Relaxed structures: Pa-3 PtP2(110) on F-43m CdS(110)

1 cell of PtP2(110) on 2 of CdS(110), with [001] along [001]; the film is strained by +2.6% and +2.6% in the plane and −1.4% along its normal. The learned potential PET-MAD placed the film on the substrate, for up to three pairs of terminations. DFT then relaxed up to 6 Å on each side of the interface, with the rest of the substrate held and the rest of the film rigid, and the same atoms of each slab alone.

The interface (22 Cd, 44 P, 22 Pt and 22 S atoms), relaxed in r2SCAN+rVV10:
110
Lattice="0 5.862 0 -8.2902 0 0 0 0 57.6" pbc="T T F"
S -6.21 1.59 6.892
S -2.065 1.59 6.892
Cd -8.283 0.443 7.541
Cd -4.138 0.443 7.541
Cd -6.213 2.965 8.989
Cd -2.067 2.965 8.989
S -8.285 4.418 9.158
S -4.14 4.418 9.158
S -6.214 1.511 11.13
S -2.069 1.511 11.13
Cd -8.287 0.048 11.224
Cd -4.142 0.048 11.224
Cd -6.218 2.931 13.234
Cd -2.072 2.931 13.234
S -4.145 4.396 13.234
S 0 4.396 13.234
Cd -4.145 0 15.306
Cd 0 0 15.306
S -6.218 1.466 15.306
S -2.072 1.466 15.306
Cd -6.218 2.931 17.379
Cd -2.072 2.931 17.379
S -4.145 4.396 17.379
S 0 4.396 17.379
Cd -4.145 0 19.452
Cd 0 0 19.452
S -6.218 1.466 19.452
S -2.072 1.466 19.452
Cd -6.218 2.931 21.524
Cd -2.072 2.931 21.524
S -4.145 4.396 21.524
S 0 4.396 21.524
Cd -4.17 0.089 23.503
Cd -0.066 0.015 23.58
S -6.282 1.475 23.594
S -2.099 1.519 23.643
S -4.222 4.387 25.483
Cd -6.312 2.986 25.642
S -0.107 4.405 25.655
Cd -2.171 2.942 25.785
Cd -4.184 0.07 27.456
S -6.243 1.54 27.705
Cd -0.03 5.765 27.749
S -2.082 1.44 27.839
P -3.49 4.194 29.324
Pt -2.736 2.04 30.148
P -7.359 5.488 30.08
Pt -6.492 1.844 30.185
P -5.61 4.064 30.248
P -2.634 5.559 30.917
P -0.426 2.579 31.06
Pt -0.415 4.82 32.027
P -5.482 1.265 32.157
P -3.716 2.579 32.162
Pt -4.614 4.863 32.233
P -0.46 1.29 32.901
P -6.698 4.204 33.243
Pt -6.692 1.933 34.101
Pt -2.511 1.931 34.097
P -1.611 4.217 34.063
P -3.392 5.526 34.142
P -6.677 5.511 34.992
P -4.603 2.579 35.211
P -1.354 1.288 36.099
P -7.862 2.586 36.094
Pt -4.605 4.867 36.097
Pt -0.463 4.866 36.098
P -4.609 1.293 36.982
P -2.536 4.221 37.206
Pt -6.679 1.937 38.086
Pt -2.533 1.933 38.089
P -5.79 4.221 38.086
P -7.571 5.516 38.088
P -2.532 5.511 38.974
P -0.458 2.579 39.193
P -5.499 1.288 40.081
P -3.717 2.586 40.076
Pt -4.608 4.866 40.08
Pt -0.46 4.867 40.079
P -0.464 1.293 40.964
P -6.681 4.221 41.188
Pt -6.678 1.933 42.071
Pt -2.534 1.937 42.068
P -1.645 4.221 42.068
P -3.426 5.516 42.07
P -6.677 5.511 42.956
P -4.603 2.579 43.175
P -1.354 1.288 44.062
P -7.862 2.586 44.058
Pt -4.605 4.867 44.061
Pt -0.463 4.866 44.062
P -4.609 1.293 44.946
P -2.536 4.221 45.169
Pt -6.7 1.937 46.037
P -5.837 4.205 46.003
Pt -2.519 1.936 46.069
P -7.605 5.511 46.08
P -2.5 5.514 46.932
P -0.446 2.567 47.258
P -5.448 1.271 47.912
Pt -4.612 4.859 47.896
P -3.753 2.638 47.997
Pt -0.471 4.894 48.143
P -0.398 1.282 49.083
P -6.597 4.191 49.248
Pt -6.47 1.83 49.844
Pt -2.555 1.99 49.8
P -3.515 5.66 49.89
P -1.81 4.175 50.096
P -5.708 5.656 50.75

The strained slab of Pa-3 PtP2(110) alone (44 P and 22 Pt atoms), relaxed in r2SCAN+rVV10:
66
Lattice="0 5.862 0 -8.2902 0 0 0 0 34.56" pbc="T T F"
P -3.445 4.117 6.539
P -7.421 5.619 7.212
P -5.672 4.15 7.418
Pt -6.637 1.929 7.537
Pt -2.768 2.051 7.516
P -2.632 5.541 8.112
P -0.515 2.635 8.27
Pt -0.452 4.859 9.213
P -5.496 1.253 9.354
P -3.795 2.616 9.426
Pt -4.628 4.88 9.43
P -0.49 1.318 10.091
P -6.732 4.238 10.425
Pt -6.724 1.958 11.294
Pt -2.537 1.951 11.306
P -1.632 4.242 11.262
P -3.411 5.543 11.344
P -6.702 5.533 12.191
P -4.629 2.602 12.409
P -1.38 1.31 13.297
P -7.888 2.608 13.293
Pt -4.631 4.889 13.296
Pt -0.488 4.889 13.296
P -4.634 1.316 14.181
P -2.562 4.244 14.404
Pt -6.705 1.959 15.285
Pt -2.558 1.956 15.288
P -5.816 4.244 15.285
P -7.597 5.538 15.286
P -2.558 5.533 16.173
P -0.484 2.602 16.391
P -5.525 1.31 17.279
P -3.743 2.608 17.275
Pt -4.633 4.889 17.278
Pt -0.485 4.889 17.278
P -0.489 1.316 18.163
P -6.707 4.244 18.386
Pt -6.704 1.956 19.27
Pt -2.56 1.959 19.267
P -1.671 4.244 19.267
P -3.452 5.538 19.268
P -6.702 5.533 20.155
P -4.629 2.602 20.373
P -1.38 1.31 21.261
P -7.888 2.608 21.257
Pt -4.631 4.889 21.26
Pt -0.488 4.889 21.26
P -4.634 1.316 22.145
P -2.562 4.244 22.368
Pt -6.726 1.959 23.236
P -5.863 4.227 23.202
Pt -2.545 1.959 23.267
P -7.63 5.533 23.278
P -2.526 5.537 24.131
P -0.472 2.59 24.456
P -5.474 1.293 25.111
Pt -4.638 4.882 25.095
P -3.779 2.66 25.196
Pt -0.497 4.916 25.342
P -0.424 1.304 26.281
P -6.623 4.213 26.447
Pt -6.496 1.853 27.042
Pt -2.581 2.012 26.999
P -3.541 5.682 27.089
P -1.836 4.197 27.295
P -5.734 5.678 27.949
